Relaxed crystal structures

Y4Cu3Bi8 (P-4m2), relaxed in r2SCAN+rVV10:
{"group": "P-4m2", "cell": {"a": 4.48, "c": 19.161}, "sites": [["Y", "2g", 0, 0.5, 0.1208], ["Y", "2g", 0, 0.5, 0.6135], ["Cu", "1a", 0, 0, 0], ["Cu", "1b", 0.5, 0.5, 0], ["Cu", "1c", 0.5, 0.5, 0.5], ["Bi", "2e", 0, 0, 0.252], ["Bi", "2f", 0.5, 0.5, 0.2539], ["Bi", "2g", 0, 0.5, 0.4273], ["Bi", "2g", 0, 0.5, 0.918]]}

YCuTe2 (P2/m), relaxed in r2SCANh:
{"group": "P2/m", "cell": {"a": 6.922, "b": 4.334, "c": 7.499, "beta": 90.81}, "sites": [["Y", "1a", 0, 0, 0], ["Y", "1f", 0, 0.5, 0.5], ["Cu", "2m", 0.3571, 0, 0.3395], ["Te", "2m", 0.259, 0, 0.6734], ["Te", "2n", 0.2619, 0.5, 0.1659]]}

Y3Cu3Sb4 (P1), no spin, relaxed in r2SCAN+rVV10:
{"group": "P1", "cell": {"a": 8.396, "b": 8.59, "c": 8.409, "alpha": 110.27, "beta": 109.38, "gamma": 111.14}, "sites": [["Y", "1a", 0.25, 0.625, 0.375], ["Y", "1a", 0.7498, 0.8379, 0.1015], ["Y", "1a", 0.3982, 0.2258, 0.637], ["Y", "1a", 0.1178, 0.7611, 0.8783], ["Y", "1a", 0.6313, 0.3493, 0.2599], ["Y", "1a", 0.8762, 0.051, 0.7634], ["Cu", "1a", 0.2579, 0.1099, 0.8873], ["Sb", "1a", 0.8324, 0.3176, 0.6357], ["Cu", "1a", 0.8663, 0.233, 0.0988], ["Cu", "1a", 0.62, 0.7139, 0.3545], ["Cu", "1a", 0.1318, 0.8701, 0.2472], ["Cu", "1a", 0.3614, 0.5957, 0.7428], ["Cu", "1a", 0.1403, 0.1124, 0.14], ["Sb", "1a", 0.4868, -0.0552, 0.3086], ["Sb", "1a", 0.0538, 0.2766, 0.4195], ["Sb", "1a", 0.3304, 0.4608, -0.0164], ["Sb", "1a", 0.6216, 0.6112, 0.6253], ["Sb", "1a", 0.492, -0.0304, 0.836], ["Sb", "1a", 0.8456, 0.4908, 0.0135], ["Sb", "1a", 0, 0.8172, 0.4921]]}
